Relaxed point defects in La6WO12 (R-3)

Each is one defect in a periodic cell, named by the atoms that it adds and removes. Nearby atoms may have rearranged, and its site needn't be the most stable one. Unless it was free, the lattice is the bulk crystal's, which may come from another functional.

One interstitial O atom (La18O37W3, charge -3, atomic moments summing to 0.9 μB), loosely relaxed in r2SCAN:
58
Lattice="0 0 -9.9355 5.1528 -8.925 0 -5.1528 -8.925 0" pbc="T T T"
La -0.809 -14.219 -9.77
La 2.408 -11.443 -9.769
La -1.611 -10.043 -9.772
O 1.392 -13.593 -9.245
O -2.158 -12.265 -9.247
O 0.758 -9.855 -9.244
O -3.431 -8.531 -9.019
O 3.94 -7.635 -9.023
O -0.52 -1.695 -9.019
O 1.073 -7.182 -7.703
O -1.594 -6.266 -7.711
O 0.527 -4.418 -7.713
O -0.718 -13.985 -7.355
O 2.16 -11.486 -7.354
O -1.449 -10.238 -7.356
La 1.665 -13.7 -6.807
La -2.39 -12.45 -6.81
La 0.717 -9.567 -6.81
O 5.147 -8.925 -6.816
W -0.001 -5.953 -6.611
La -2.999 -8.607 -6.465
La 3.782 -7.22 -6.467
La -0.802 -2.033 -6.465
O 0.976 -15.585 -5.75
O -3.68 -10.908 -5.755
O 2.696 -9.216 -5.751
O -0.489 -7.499 -5.56
O 1.586 -5.599 -5.562
O -1.098 -4.754 -5.565
O -1.56 -12.364 -4.358
O 0.38 -10.33 -4.36
O 1.177 -13.026 -4.35
O -3.041 -8.627 -3.972
O 3.825 -7.249 -3.978
O -0.792 -1.987 -3.974
La 0.846 -15.532 -3.444
La -3.557 -10.834 -3.443
La 2.707 -9.358 -3.444
W -0.003 -11.904 -3.316
La -0.86 -8.235 -3.16
La 2.408 -5.555 -3.159
La -1.557 -4.064 -3.162
O 1.326 -7.622 -2.632
O -2.11 -6.267 -2.637
O 0.775 -3.973 -2.631
O -0.465 -13.477 -2.242
O 1.589 -11.514 -2.242
O -1.14 -10.717 -2.25
O 0.531 -16.192 -1.062
O -3.983 -10.22 -1.063
O 3.444 -9.298 -1.063
O -0.797 -7.991 -0.75
O 2.16 -5.625 -0.745
O -1.372 -4.242 -0.748
La 1.581 -7.801 -0.17
La -2.39 -6.396 -0.174
La 0.807 -3.664 -0.171
W -0.002 -0.004 -0.038

O in place of one La atom (La17O37W3, charge +2, atomic moments summing to 0.9 μB), loosely relaxed in r2SCAN:
57
Lattice="0 0 -9.9355 5.1528 -8.925 0 -5.1528 -8.925 0" pbc="T T T"
La 2.428 -11.459 -9.851
W 5.033 -8.762 -9.866
La -1.437 -10.066 -9.789
La -0.791 -14.08 -9.739
O 1.451 -13.577 -9.287
O 0.886 -9.843 -9.284
O -2.131 -12.194 -9.213
O -3.519 -8.573 -9.016
O -0.406 -1.545 -9.03
O 4.045 -7.682 -8.771
O -1.575 -6.307 -7.751
O 0.51 -4.4 -7.74
O 1.153 -7.162 -7.635
O 2.253 -11.548 -7.401
O -1.239 -10.16 -7.36
O -0.737 -13.922 -7.319
La 1.622 -13.732 -6.807
La 0.929 -9.63 -6.819
La -2.347 -12.218 -6.748
La -2.741 -8.459 -6.709
W 0.006 -5.941 -6.646
La -0.733 -2.245 -6.514
O -3.797 -10.434 -6.367
La 3.572 -6.986 -6.364
O 0.862 -15.881 -5.774
O 3.101 -9.259 -5.839
O -1.115 -4.671 -5.654
O -0.564 -7.46 -5.566
O 1.569 -5.532 -5.56
O 1.228 -13.146 -4.385
O -1.368 -12.297 -4.439
O 0.568 -10.282 -4.381
O 3.665 -7.088 -3.978
O -0.452 -1.958 -3.824
La 2.793 -9.307 -3.451
O 0.943 -1.803 -3.536
La 0.667 -15.393 -3.439
W 0.062 -11.859 -3.35
La -1.681 -4.195 -3.281
La -0.773 -8.327 -3.161
La 2.336 -5.35 -3.158
O -2.25 -6.477 -2.746
O -3.998 -9.635 -2.621
O 1.298 -7.683 -2.647
O 1.833 -11.532 -2.37
O 0.446 -4.307 -2.385
O -0.391 -13.443 -2.257
O -0.817 -10.714 -2.166
O -4.084 -10.098 -1.237
O 0.429 -16.224 -1.033
O 3.53 -9.14 -1.037
O -0.775 -7.988 -0.764
O -1.299 -4.344 -0.836
O 2.25 -5.587 -0.735
La 1.512 -7.725 -0.189
La -2.411 -6.433 -0.241
La 0.882 -3.659 -0.127
